Relaxed structures: Pnma Ca3SiO(110) on Fd-3m Ge(111)

1 cell of Ca3SiO(110) on 6 of Ge(111), with [001] along [1-21]; the film is strained by +4.5% and +4.2% in the plane and −1.7% along its normal. The learned potential PET-MAD placed the film on the substrate, for up to three pairs of terminations. DFT then relaxed up to 6 Å on each side of the interface, with the rest of the substrate held and the rest of the film rigid, and the same atoms of each slab alone.

The interface (54 Ca, 84 Ge, 6 H, 18 O and 18 Si atoms), relaxed in r2SCAN+rVV10:
180
Lattice="0 6.9296 0 -12.0024 0 0 0 0 61.44" pbc="T T F"
H -9.992 1.156 6.826
H -5.991 1.156 6.826
H -1.99 1.156 6.826
H -11.992 4.621 6.826
H -7.991 4.621 6.826
H -3.99 4.621 6.826
Ge -9.993 1.157 8.368
Ge -5.992 1.157 8.368
Ge -1.992 1.157 8.368
Ge -11.994 4.622 8.368
Ge -7.993 4.622 8.368
Ge -3.992 4.622 8.368
Ge -11.994 2.312 9.147
Ge -7.994 2.312 9.147
Ge -3.993 2.312 9.147
Ge -9.994 5.776 9.147
Ge -5.993 5.776 9.147
Ge -1.992 5.776 9.147
Ge -11.995 2.311 11.592
Ge -7.994 2.311 11.592
Ge -3.993 2.311 11.592
Ge -9.994 5.775 11.592
Ge -5.994 5.775 11.592
Ge -1.993 5.775 11.592
Ge -11.995 0.001 12.414
Ge -7.995 0.001 12.414
Ge -3.994 0.001 12.414
Ge -9.995 3.465 12.414
Ge -5.994 3.465 12.414
Ge -1.994 3.465 12.414
Ge -8.002 0 14.863
Ge -4.001 0 14.863
Ge 0 0 14.863
Ge -10.002 3.465 14.863
Ge -6.001 3.465 14.863
Ge -2 3.465 14.863
Ge -10.002 1.155 15.68
Ge -6.001 1.155 15.68
Ge -2 1.155 15.68
Ge -8.002 4.62 15.68
Ge -4.001 4.62 15.68
Ge 0 4.62 15.68
Ge -10.002 1.155 18.13
Ge -6.001 1.155 18.13
Ge -2 1.155 18.13
Ge -8.002 4.62 18.13
Ge -4.001 4.62 18.13
Ge 0 4.62 18.13
Ge -8.002 2.31 18.947
Ge -4.001 2.31 18.947
Ge 0 2.31 18.947
Ge -10.002 5.775 18.947
Ge -6.001 5.775 18.947
Ge -2 5.775 18.947
Ge -8.002 2.31 21.396
Ge -4.001 2.31 21.396
Ge 0 2.31 21.396
Ge -10.002 5.775 21.396
Ge -6.001 5.775 21.396
Ge -2 5.775 21.396
Ge -8.002 0 22.213
Ge -4.001 0 22.213
Ge 0 0 22.213
Ge -10.002 3.465 22.213
Ge -6.001 3.465 22.213
Ge -2 3.465 22.213
Ge -9.996 3.478 24.666
Ge -6.021 3.459 24.68
Ge -2.001 3.468 24.667
Ge -7.989 6.926 24.674
Ge -4.01 6.921 24.679
Ge -0.013 6.925 24.666
Ge -10.004 1.156 25.417
Ge -5.999 1.153 25.508
Ge -2.01 1.157 25.463
Ge -8.005 4.626 25.519
Ge -4.012 4.605 25.471
Ge 0 4.616 25.474
Ge -10.012 1.14 27.86
Ge -2.087 1.135 27.927
Ge -4.005 4.526 27.931
Ge -0.031 4.592 27.932
Ge -5.912 1.123 27.991
Ge -7.973 4.614 28.002
Ge -7.978 2.264 28.702
Ge -0.037 2.274 28.714
Ge -2.031 5.731 28.753
Ge -10.042 5.78 28.845
Ge -5.939 5.723 28.873
Ge -3.986 2.295 29.083
Ca -10.001 2.756 30.893
Ca -7.443 0.365 30.989
Ca -1.083 0.63 31.014
Ca -3.852 5.098 31.198
Si -10.227 5.961 31.243
O -2.269 6.155 32.27
O -8.279 2.263 32.383
Ca -0.517 5.238 33.312
Ca -8.855 4.285 33.466
Ca -9.45 0.766 33.615
Si -0.153 2.207 33.633
Ca -6.297 2.259 33.58
Si -6.181 6.05 33.565
Ca -3.204 0.485 33.793
O -4.299 2.292 34.92
O -10.125 5.759 34.91
Ca -5.122 4.274 35.867
Ca -2.199 2.702 35.995
Ca -11.474 0.389 36.136
Ca -10.922 3.908 36.12
Si -8.129 2.363 36.227
Ca -8.192 6.057 36.201
Si -2.198 5.847 36.32
Ca -5.159 0.794 36.358
O -0.182 2.374 37.49
O -6.182 5.838 37.49
Ca -7.326 4.085 38.702
Ca -1.418 0.763 38.8
Ca -10.18 2.086 38.815
Si -4.206 2.38 38.837
Ca -0.941 4.22 38.845
Ca -4.165 5.549 38.806
Si -10.165 5.843 38.802
Ca -7.022 0.616 38.946
O -8.186 2.373 40.152
O -2.185 5.838 40.153
Ca -9.345 4.131 41.357
Ca -3.424 0.525 41.459
Si -0.163 2.367 41.465
Ca -6.186 2.658 41.481
Ca -2.95 3.986 41.501
Si -6.205 5.833 41.5
Ca -0.199 6.124 41.49
Ca -9.043 0.664 41.598
O -4.186 2.374 42.814
O -10.185 5.838 42.813
Ca -11.33 4.085 44.026
Ca -5.421 0.763 44.124
Ca -2.181 2.086 44.138
Ca -8.168 5.549 44.129
Si -2.166 5.843 44.125
Si -8.21 2.38 44.16
Ca -4.944 4.22 44.168
Ca -11.026 0.616 44.269
O -0.187 2.373 45.475
O -6.188 5.838 45.476
Ca -1.346 4.131 46.68
Ca -7.427 0.525 46.782
Si -4.166 2.367 46.788
Ca -10.19 2.658 46.804
Ca -6.953 3.986 46.824
Si -10.209 5.833 46.823
Ca -4.203 6.124 46.813
Ca -1.044 0.664 46.921
O -8.189 2.374 48.137
O -2.187 5.838 48.136
Ca -3.331 4.085 49.349
Si -0.232 2.357 49.435
Ca -8.844 4.362 49.427
Ca -0.17 5.524 49.428
Si -6.126 5.879 49.366
Ca -9.529 0.851 49.457
Ca -6.199 2.038 49.521
Ca -3.087 0.569 49.615
O -10.202 5.881 50.687
O -4.163 2.315 50.888
Ca -5.353 4.202 51.925
Ca -2.001 2.618 51.989
Ca -10.722 3.902 51.989
Si -2.316 5.69 51.994
Si -8.024 2.482 52.097
Ca -8.26 6.373 52.109
Ca -11.666 0.335 52.187
Ca -5.112 0.498 52.395
O -6.346 5.759 53.195
O -0.057 2.545 53.362
Ca -0.788 4.541 54.403
Si -10.208 5.775 54.443
Ca -7.547 4.546 54.517
Ca -10.216 1.879 54.564

The strained slab of Pnma Ca3SiO(110) alone (54 Ca, 18 O and 18 Si atoms), relaxed in r2SCAN+rVV10:
90
Lattice="0 6.9296 0 -12.0024 0 0 0 0 38.4" pbc="T T F"
Ca -10.203 2.864 7.444
Ca -0.846 0.224 7.481
Si -10.195 5.941 7.527
Ca -7.618 0.255 7.564
O -8.337 2.233 8.638
O -2.046 5.956 8.815
Ca -3.258 4.275 9.628
Ca -8.734 4.429 9.788
Si -0.355 2.288 9.882
Ca -0.139 5.359 9.899
Ca -9.64 0.868 10.006
Ca -6.391 2.178 10.026
Si -6.076 6.042 9.969
Ca -3.031 0.564 10.099
O -4.228 2.47 11.12
O -10.185 5.827 11.306
Ca -5.271 4.233 12.394
Ca -2.186 2.735 12.498
Ca -11.533 0.416 12.592
Si -8.15 2.427 12.555
Ca -10.866 3.941 12.558
Si -2.256 5.838 12.622
Ca -8.216 6.17 12.588
Ca -5.05 0.746 12.684
O -0.197 2.411 13.876
O -6.197 5.875 13.876
Ca -7.341 4.122 15.088
Ca -1.433 0.8 15.186
Ca -10.195 2.123 15.2
Si -4.221 2.417 15.222
Ca -0.956 4.257 15.23
Ca -4.18 5.587 15.191
Si -10.181 5.88 15.187
Ca -7.038 0.653 15.331
O -8.201 2.411 16.538
O -2.2 5.875 16.538
Ca -9.36 4.168 17.742
Ca -3.439 0.563 17.845
Si -0.178 2.404 17.85
Ca -6.202 2.695 17.866
Ca -2.965 4.023 17.886
Si -6.22 5.871 17.885
Ca -0.214 6.161 17.875
Ca -9.058 0.701 17.983
O -4.201 2.411 19.199
O -10.201 5.875 19.199
Ca -11.345 4.122 20.411
Ca -5.436 0.8 20.509
Ca -2.196 2.123 20.523
Si -8.225 2.417 20.545
Ca -8.184 5.587 20.515
Si -2.182 5.88 20.51
Ca -4.96 4.257 20.553
Ca -11.041 0.653 20.654
O -0.202 2.411 21.861
O -6.204 5.875 21.861
Ca -1.361 4.168 23.066
Ca -7.442 0.563 23.168
Si -4.181 2.404 23.173
Ca -10.205 2.695 23.189
Ca -6.969 4.023 23.209
Si -10.224 5.871 23.209
Ca -4.218 6.161 23.198
Ca -1.059 0.701 23.306
O -8.204 2.411 24.522
O -2.202 5.875 24.522
Ca -3.346 4.122 25.734
Ca -9.545 0.888 25.842
Si -0.247 2.394 25.821
Ca -8.86 4.399 25.812
Ca -0.185 5.562 25.814
Si -6.142 5.916 25.752
Ca -6.214 2.076 25.907
Ca -3.103 0.606 26
O -10.218 5.918 27.073
O -4.178 2.352 27.273
Ca -5.368 4.239 28.31
Ca -2.016 2.655 28.375
Ca -10.737 3.94 28.375
Si -2.331 5.727 28.379
Si -8.039 2.519 28.483
Ca -8.276 6.41 28.495
Ca -11.681 0.372 28.572
Ca -5.128 0.535 28.78
O -6.361 5.796 29.581
O -0.073 2.582 29.747
Ca -0.803 4.578 30.788
Si -10.223 5.813 30.828
Ca -10.231 1.916 30.95
Ca -7.562 4.583 30.903

The interface (54 Ca, 84 Ge, 6 H, 18 O and 18 Si atoms), relaxed in r2SCAN+rVV10:
180
Lattice="0 6.9296 0 -12.0024 0 0 0 0 61.44" pbc="T T F"
H -9.992 1.156 6.956
H -5.991 1.156 6.956
H -1.99 1.156 6.956
H -11.992 4.621 6.956
H -7.991 4.621 6.956
H -3.99 4.621 6.956
Ge -9.993 1.157 8.497
Ge -5.992 1.157 8.497
Ge -1.992 1.157 8.497
Ge -11.994 4.622 8.497
Ge -7.993 4.622 8.497
Ge -3.992 4.622 8.497
Ge -11.994 2.312 9.277
Ge -7.994 2.312 9.277
Ge -3.993 2.312 9.277
Ge -9.994 5.776 9.277
Ge -5.993 5.776 9.277
Ge -1.992 5.776 9.277
Ge -11.995 2.311 11.722
Ge -7.994 2.311 11.722
Ge -3.993 2.311 11.722
Ge -9.994 5.775 11.722
Ge -5.994 5.775 11.722
Ge -1.993 5.775 11.722
Ge -11.995 0.001 12.544
Ge -7.995 0.001 12.544
Ge -3.994 0.001 12.544
Ge -9.995 3.465 12.544
Ge -5.994 3.465 12.544
Ge -1.994 3.465 12.544
Ge -8.002 0 14.993
Ge -4.001 0 14.993
Ge 0 0 14.993
Ge -10.002 3.465 14.993
Ge -6.001 3.465 14.993
Ge -2 3.465 14.993
Ge -10.002 1.155 15.809
Ge -6.001 1.155 15.809
Ge -2 1.155 15.809
Ge -8.002 4.62 15.809
Ge -4.001 4.62 15.809
Ge 0 4.62 15.809
Ge -10.002 1.155 18.259
Ge -6.001 1.155 18.259
Ge -2 1.155 18.259
Ge -8.002 4.62 18.259
Ge -4.001 4.62 18.259
Ge 0 4.62 18.259
Ge -8.002 2.31 19.076
Ge -4.001 2.31 19.076
Ge 0 2.31 19.076
Ge -10.002 5.775 19.076
Ge -6.001 5.775 19.076
Ge -2 5.775 19.076
Ge -8.002 2.31 21.526
Ge -4.001 2.31 21.526
Ge 0 2.31 21.526
Ge -10.002 5.775 21.526
Ge -6.001 5.775 21.526
Ge -2 5.775 21.526
Ge -8.002 0 22.343
Ge -4.001 0 22.343
Ge 0 0 22.343
Ge -10.002 3.465 22.343
Ge -6.001 3.465 22.343
Ge -2 3.465 22.343
Ge -11.985 0.009 24.786
Ge -4.008 0.029 24.786
Ge -1.998 3.436 24.799
Ge -9.968 3.467 24.796
Ge -6.053 3.462 24.788
Ge -7.963 6.923 24.824
Ge -4.03 4.618 25.444
Ge -11.987 4.614 25.546
Ge -9.972 1.147 25.575
Ge -1.993 1.11 25.648
Ge -5.976 1.184 25.693
Ge -8.005 4.63 25.717
Ge -4.144 4.707 27.837
Ge -10.011 1.117 28
Ge -11.907 4.562 27.969
Ge -1.895 1.085 28.126
Ge -6.065 1.241 28.196
Ge -8.049 4.632 28.218
Ge -2.063 5.497 28.807
Ge -3.807 2.486 28.865
Ge -11.928 2.266 28.977
Ge -10.015 5.864 29.122
Ge -5.988 5.877 29.058
Ge -8.191 2.245 29.161
Ca -6.061 3.438 30.587
Si -2.99 3.996 30.849
Ca -11.977 4.516 30.905
Ca -3.409 0.224 30.97
Ca -11.348 1.093 31.699
O -1.387 0.407 32.098
O -6.9 4.105 32.446
Ca -8.167 5.797 32.918
Ca -2.059 2.228 33.348
Si -4.987 0.723 33.517
Ca -7.819 2.405 33.479
Si -11.068 3.802 33.544
Ca -4.979 4.455 33.462
Ca -1.625 5.782 33.651
O -8.838 0.486 34.608
O -2.954 4.061 34.779
Ca -10.17 5.736 35.752
Ca -6.993 0.246 35.949
Ca -9.985 2.148 35.893
Ca -4.176 2.354 35.967
Ca -1.025 3.716 36.125
Si -6.958 4.027 36.135
Si -1.042 0.553 36.189
Ca -3.803 5.804 36.167
O -5.008 0.523 37.361
O -11.01 3.987 37.361
Ca -6.152 2.276 38.574
Si -8.991 0.518 38.673
Ca -2.99 0.812 38.677
Ca -11.769 2.141 38.716
Si -3.032 3.981 38.708
Ca -9.006 4.275 38.686
Ca -0.243 5.598 38.672
Ca -5.848 5.745 38.817
O -1.011 0.523 40.024
O -7.012 3.988 40.023
Ca -8.17 2.23 41.228
Si -10.991 3.994 41.336
Ca -2.249 5.836 41.33
Ca -11.027 0.237 41.361
Si -5.031 0.528 41.371
Ca -1.775 2.375 41.372
Ca -5.012 3.703 41.352
Ca -7.868 5.697 41.469
O -9.011 0.523 42.684
O -3.011 3.987 42.685
Ca -10.155 2.276 43.897
Si -0.992 0.518 43.996
Ca -6.994 0.812 44
Ca -3.77 2.141 44.039
Si -7.035 3.981 44.031
Ca -1.007 4.275 44.009
Ca -4.247 5.598 43.995
Ca -9.851 5.745 44.14
O -5.014 0.523 45.347
O -11.015 3.988 45.347
Ca -0.171 2.23 46.551
Ca -3.028 0.237 46.684
Si -9.034 0.528 46.694
Ca -5.779 2.375 46.695
Ca -9.016 3.703 46.675
Si -2.992 3.994 46.659
Ca -6.253 5.836 46.653
Ca -11.872 5.697 46.792
O -1.012 0.523 48.008
O -7.015 3.987 48.008
Ca -2.156 2.276 49.22
Si -5.026 0.504 49.266
Si -11.03 3.942 49.296
Ca -4.998 4.345 49.282
Ca -8.216 5.612 49.344
Ca -10.999 0.856 49.361
Ca -7.797 2.164 49.424
Ca -1.835 5.713 49.497
O -3.032 3.98 50.571
O -9.002 0.533 50.787
Ca -4.231 2.257 51.628
Si -7.037 4.009 51.822
Ca -10.357 5.748 51.836
Si -1.009 0.421 51.991
Ca -1.099 3.503 52.025
Ca -6.887 0.251 52.072
Ca -9.895 2.523 52.187
Ca -3.914 5.651 52.225
O -11.185 4.116 53.097
O -4.979 0.893 53.277
Ca -5.761 2.931 54.29
Ca -2.972 1.011 54.399
Si -3.037 3.944 54.438
Ca -0.415 5.213 54.492

The strained slab of Pnma Ca3SiO(110) alone (54 Ca, 18 O and 18 Si atoms), relaxed in r2SCAN+rVV10:
90
Lattice="0 6.9296 0 -12.0024 0 0 0 0 38.4" pbc="T T F"
Ca -2.949 0.104 7.408
Ca -5.604 2.749 7.444
Ca -0.375 2.741 7.55
Si -2.958 3.971 7.5
O -1.097 0.747 8.615
O -6.82 3.925 8.785
Ca -8.074 5.561 9.657
Ca -1.532 5.488 9.8
Si -5.111 0.675 9.853
Ca -4.92 4.549 9.864
Ca -11.169 0.792 10.008
Ca -2.405 2.109 9.96
Ca -7.763 2.353 10.049
Si -10.866 3.871 9.969
O -9.007 0.505 11.1
O -2.962 4.052 11.285
Ca -10.111 5.745 12.441
Ca -6.974 0.218 12.487
Si -0.947 0.515 12.549
Ca -4.285 2.484 12.506
Ca -9.765 2.3 12.606
Ca -0.987 3.711 12.559
Si -7.016 4.062 12.575
Ca -3.688 5.882 12.594
O -4.982 0.55 13.855
O -10.985 4.014 13.855
Ca -6.127 2.303 15.067
Si -8.966 0.545 15.166
Ca -2.965 0.839 15.17
Ca -11.744 2.168 15.209
Si -3.006 4.008 15.201
Ca -8.98 4.302 15.179
Ca -0.218 5.625 15.165
Ca -5.823 5.772 15.31
O -0.985 0.55 16.517
O -6.986 4.015 16.517
Ca -8.145 2.257 17.721
Ca -4.987 3.73 17.845
Si -10.966 4.021 17.829
Ca -2.224 5.863 17.823
Ca -11.002 0.264 17.854
Si -5.006 0.555 17.864
Ca -1.75 2.402 17.865
Ca -7.843 5.724 17.962
O -8.986 0.55 19.178
O -2.986 4.014 19.178
Ca -10.13 2.303 20.39
Si -0.967 0.545 20.489
Ca -6.969 0.839 20.494
Ca -3.745 2.168 20.532
Si -7.01 4.008 20.524
Ca -0.982 4.302 20.502
Ca -4.222 5.625 20.488
Ca -9.826 5.772 20.633
O -4.989 0.55 21.84
O -10.99 4.015 21.84
Ca -0.146 2.257 23.044
Ca -6.228 5.863 23.147
Ca -3.003 0.264 23.177
Si -9.009 0.555 23.188
Ca -5.754 2.402 23.188
Ca -8.99 3.73 23.168
Si -2.967 4.021 23.152
Ca -11.846 5.724 23.285
O -0.987 0.55 24.501
O -6.989 4.014 24.501
Ca -2.131 2.303 25.713
Si -5.001 0.531 25.76
Si -11.005 3.969 25.789
Ca -4.973 4.372 25.776
Ca -8.191 5.639 25.837
Ca -10.974 0.883 25.854
Ca -7.772 2.191 25.918
Ca -1.81 5.74 25.99
O -3.007 4.007 27.064
O -8.977 0.56 27.28
Ca -4.206 2.284 28.121
Si -7.012 4.036 28.315
Ca -10.332 5.775 28.329
Si -0.984 0.448 28.485
Ca -1.074 3.53 28.518
Ca -6.862 0.278 28.565
Ca -9.87 2.55 28.68
Ca -3.889 5.678 28.718
O -11.16 4.143 29.59
O -4.954 0.92 29.77
Ca -5.735 2.958 30.783
Ca -2.947 1.038 30.893
Si -3.012 3.971 30.931
Ca -0.39 5.239 30.985
